Relaxed structures: WC on InP(110)

The contact is strained to fit the semiconductor's face, in one or more orientations, and the learned potential PET-MAD chose the terminations. DFT then relaxed each cell, with the semiconductor's middle held.

A periodic cell with two interfaces (C30In23P26W36), relaxed in r2SCAN:
115
Lattice="0 5.9036 0 -8.349 0 0 -2.2903 -1.8758 38.653" pbc="T T T"
In -8.349 0 1.044
In -4.175 0 1.044
P -6.262 1.476 1.044
P -2.087 1.476 1.044
In -6.262 2.952 3.131
In -2.087 2.952 3.131
P -8.349 4.428 3.131
P -4.175 4.428 3.131
In -8.349 0 5.218
In -4.175 0 5.218
P -6.262 1.476 5.218
P -2.087 1.476 5.218
In -6.272 2.995 7.256
In -2.082 2.994 7.258
P -8.352 4.402 7.285
P -4.177 4.457 7.377
P -6.449 1.403 9.226
P -1.911 1.402 9.229
In -4.181 0.3 9.291
In -8.354 -0.323 9.543
In -6.696 1.997 11.64
In -1.666 1.99 11.645
P -4.184 -0.19 11.828
P -4.184 3.498 11.801
P -6.9 4.891 12.146
P -1.472 4.882 12.149
W -5.6 0.302 13.841
W -2.772 0.301 13.842
W -8.361 3.309 13.837
W -8.362 0.27 13.857
W -5.603 3.307 13.883
W -2.77 3.306 13.883
C -4.187 1.814 14.615
C -6.982 1.791 14.671
C -1.392 1.791 14.673
C -4.187 4.764 14.693
C -6.996 4.754 14.757
C -1.377 4.754 14.758
W -8.361 1.803 16.373
W -5.579 1.802 16.357
W -2.795 1.802 16.357
W -8.361 4.758 16.418
W -5.574 4.757 16.399
W -2.8 4.757 16.4
C -6.968 0.337 17.221
C -4.187 0.333 17.203
C -1.406 0.337 17.221
C -6.97 3.271 17.22
C -4.187 3.276 17.201
C -1.404 3.272 17.22
W -8.362 0.33 18.913
W -5.578 0.33 18.907
W -2.796 0.331 18.909
W -8.361 3.275 18.912
W -5.578 3.276 18.907
W -2.796 3.276 18.908
C -6.968 1.802 19.739
C -4.186 1.803 19.735
C -1.407 1.804 19.741
C -6.971 4.755 19.737
C -4.186 4.755 19.733
C -1.404 4.756 19.739
W -8.362 1.805 21.435
W -5.578 1.8 21.428
W -2.795 1.805 21.435
W -8.362 4.756 21.431
W -5.579 4.754 21.426
W -2.796 4.757 21.431
C -6.972 0.326 22.255
C -4.183 0.326 22.251
C -1.407 0.33 22.266
C -6.974 3.277 22.255
C -4.183 3.278 22.256
C -1.403 3.283 22.266
W -5.576 0.313 23.931
W -5.581 3.268 23.932
W -8.367 0.333 23.955
W -2.795 0.33 23.956
W -8.363 3.287 23.953
W -2.79 3.289 23.958
C -6.978 -1.16 24.762
C -4.193 -1.151 24.77
C -9.756 -1.118 24.823
C -9.742 1.827 24.827
C -6.963 1.796 24.769
C -4.182 1.787 24.761
W -5.594 -1.277 26.422
W -8.277 -1.058 26.443
W -5.549 1.735 26.428
W -8.253 1.834 26.431
W -2.883 1.898 26.446
W -2.905 -1.115 26.456
P -9.681 3.365 27.643
P -9.835 0.393 27.695
P -6.844 0.248 28.023
P -4.266 3.206 28.075
In -4.26 0.216 28.694
In -6.919 3.076 28.755
In -9.338 1.565 29.953
P -4.262 -0.411 31.196
In -2.22 3.883 31.234
In -6.418 4.061 31.321
P -8.557 -0.421 31.416
In -8.552 1.076 33.435
In -4.377 1.076 33.435
P -6.465 2.552 33.435
P -2.29 2.552 33.435
P -8.552 -0.4 35.522
P -4.377 -0.4 35.522
In -6.465 4.028 35.522
In -2.29 4.028 35.522
In -8.552 1.076 37.609
In -4.377 1.076 37.609
P -6.465 2.552 37.609
P -2.29 2.552 37.609

A periodic cell with two interfaces (C30In28P32W36), relaxed in r2SCAN:
126
Lattice="0 5.9036 0 -8.349 0 0 3.4116 -0.4205 44.1414" pbc="T T T"
In -4.175 0 1.044
In 0 0 1.044
P -6.262 1.476 1.044
P -2.087 1.476 1.044
In -6.262 2.952 3.131
In -2.087 2.952 3.131
P -4.175 4.428 3.131
P 0 4.428 3.131
In -4.175 0 5.218
In 0 0 5.218
P -6.262 1.476 5.218
P -2.087 1.476 5.218
In -2.111 2.989 7.282
P -4.216 4.432 7.305
P 0.009 4.411 7.279
In -6.27 2.914 7.356
In 0.019 0.021 9.321
P -2.11 1.401 9.287
In -4.256 0.044 9.365
P -6.303 1.548 9.547
In -2.089 2.921 11.27
P -4.179 4.355 11.342
P -0.064 4.408 11.341
In -6.278 2.897 11.853
In -0.647 5.671 13.421
In -3.587 5.054 13.674
P -2.421 2.081 13.781
P 0.482 2.105 13.812
P -4.646 1.94 13.863
P -6.338 4.92 14.265
W -4.934 0.471 15.904
W -2.146 0.463 15.86
W 0.668 0.475 15.875
W -4.929 3.464 15.886
W -2.144 3.476 15.882
W 0.657 3.459 15.863
C -6.316 1.975 16.706
C -3.512 1.976 16.69
C -0.77 1.97 16.663
C -3.544 4.921 16.726
C -0.735 4.923 16.69
C -6.313 4.921 16.802
W -6.316 0.498 18.413
W -3.529 0.497 18.394
W -0.748 0.497 18.381
W -6.315 3.448 18.413
W -3.529 3.444 18.394
W -0.748 3.444 18.385
C -4.919 1.972 19.247
C -2.137 1.972 19.24
C 0.636 1.973 19.241
C -2.137 4.923 19.242
C -4.918 4.924 19.262
C 0.635 4.923 19.254
W -4.922 0.498 20.928
W -2.14 0.497 20.921
W 0.64 0.497 20.926
W -4.922 3.45 20.928
W -2.14 3.449 20.922
W 0.64 3.449 20.926
C -6.317 1.974 21.779
C -3.53 1.974 21.778
C -0.751 1.973 21.776
C -6.316 4.926 21.779
C -3.53 4.926 21.777
C -0.751 4.925 21.779
W -0.75 0.5 23.449
W -6.315 0.498 23.451
W -3.533 0.498 23.451
W -0.75 3.448 23.45
W -6.315 3.45 23.451
W -3.533 3.45 23.451
C -4.924 1.974 24.313
C -2.144 1.975 24.31
C 0.645 1.975 24.31
C -4.924 4.927 24.304
C -2.143 4.926 24.306
C 0.642 4.926 24.307
W -4.924 0.5 25.984
W -2.139 0.493 25.972
W 0.639 0.492 25.971
W -4.924 3.442 25.984
W -2.138 3.457 25.975
W 0.638 3.457 25.975
C -0.75 1.978 26.847
C -3.533 1.973 26.865
C 2.034 1.97 26.864
C -3.541 4.925 26.855
C -0.75 4.934 26.869
C 2.042 4.923 26.855
W -3.491 0.481 28.468
W 1.991 0.476 28.467
W -0.746 0.596 28.471
W -0.753 3.36 28.485
W -3.513 3.458 28.475
W 2.013 3.454 28.475
P -4.924 4.909 29.84
P -4.925 1.949 29.86
P -2.114 4.95 29.936
P 0.617 4.934 29.939
In 0.72 2.144 30.732
In -2.225 2.156 30.736
In -4.927 5.554 32.424
In -0.754 5.253 32.56
P -2.763 0.972 32.854
P 1.256 0.97 32.854
P -4.931 4.065 34.613
In -2.873 2.563 34.816
In 1.359 2.564 34.815
P -0.757 3.962 34.777
In -4.934 5.453 36.793
In -0.759 5.505 36.826
P -2.866 1.047 36.859
P 1.347 1.048 36.858
In -2.85 2.531 38.923
In 1.324 2.531 38.923
P -4.937 4.007 38.923
P -0.763 4.007 38.923
P -2.85 1.055 41.011
P 1.324 1.055 41.011
In -4.937 5.483 41.011
In -0.763 5.483 41.011
In -2.85 2.531 43.098
In 1.324 2.531 43.098
P -4.937 4.007 43.098
P -0.763 4.007 43.098
